Relaxed surfaces of ZrW2O8 (P213)

Miller indices refer to the conventional cell with roughly a = 9.2 Å. A slab's termination, or an adsorbate's site, needn't be the most stable one. Unless it was free, the lattice is the bulk crystal's, which may come from another functional.

A (111) slab (64 O, 16 W and 8 Zr atoms), relaxed in r2SCAN with the first 39 atoms held:
88
Lattice="13.0222 0 0 6.5111 11.2776 0 0 0 27.4491" pbc="T T F"
O 12.967 5.741 11.588
O 14.589 8.359 11.588
O 11.511 8.454 11.588
O 14.849 3.628 12.191
O 8.74 7.881 12.191
O 15.478 11.045 12.191
O 7.471 2.281 12.3
O 4.751 3.667 12.3
O 7.311 5.33 12.3
O 12.031 3.25 12.816
O 17.215 8.794 12.816
O 9.822 10.511 12.816
W 8.469 1.131 13.236
W 3.256 3.378 13.236
W 7.808 6.769 13.236
O 13.022 7.518 13.62
O 3.256 1.742 13.814
O 9.886 1.948 13.814
O 6.392 7.587 13.814
O 7.538 0.516 14.633
W 11.833 3.073 14.609
O 3.189 4.492 14.633
O 8.806 6.27 14.633
W 17.467 8.711 14.609
W 9.767 10.771 14.609
O 6.511 3.759 14.838
O 13.232 3.88 15.18
O 9.767 9.156 15.18
O 16.068 9.519 15.18
O 1.689 0.106 15.285
O 12.086 1.41 15.285
O 5.759 9.762 15.285
O 4.767 0.138 15.374
O 10.519 4.059 15.374
O 4.247 7.08 15.374
W 13.022 7.518 15.355
O 14.451 6.617 15.939
O 11.527 6.732 15.939
O 13.089 9.207 15.939
O 4.323 1.219 7.641
O 9.805 3.134 7.641
O 5.406 6.924 7.641
O 0 0 8.362
W 4.272 1.23 9.343
W 9.821 3.085 9.343
W 5.44 6.963 9.343
O 13.022 7.518 9.505
O 9.855 1.425 9.833
O 2.817 2.031 9.833
O 6.861 7.822 9.833
O 5.706 2.195 10.001
O 8.269 3.844 10.001
O 11.386 3.9 9.977
O 5.559 5.239 10.001
O 16.974 7.911 9.977
O 10.707 10.744 9.977
W 0 0 10.054
O 13.094 1.715 10.636
O 7.96 10.358 10.636
O 18.012 10.482 10.636
Zr 6.511 3.759 10.989
Zr 12.966 3.699 11.175
W 13.022 7.518 11.204
Zr 16.358 9.379 11.175
Zr 9.742 9.477 11.175
Zr 16.21 5.612 16.384
Zr 9.777 5.711 16.384
Zr 13.079 11.233 16.384
W 6.511 3.759 16.539
Zr 0 0 16.626
O 6.489 2 17.006
O 8.045 4.619 17.006
O 4.999 4.658 17.006
O 14.979 4.476 17.483
O 9.409 7.344 17.483
O 14.678 10.734 17.483
O 13.358 1.821 17.572
O 7.92 10.076 17.572
O 17.789 10.658 17.572
O 11.898 4.464 17.666
O 16.23 8.072 17.666
O 10.939 10.02 17.666
W 13.401 3.609 18.039
W 9.447 9.145 18.039
W 16.218 9.801 18.039
O 13.505 3.612 19.732
O 9.397 9.053 19.732
O 16.164 9.89 19.732
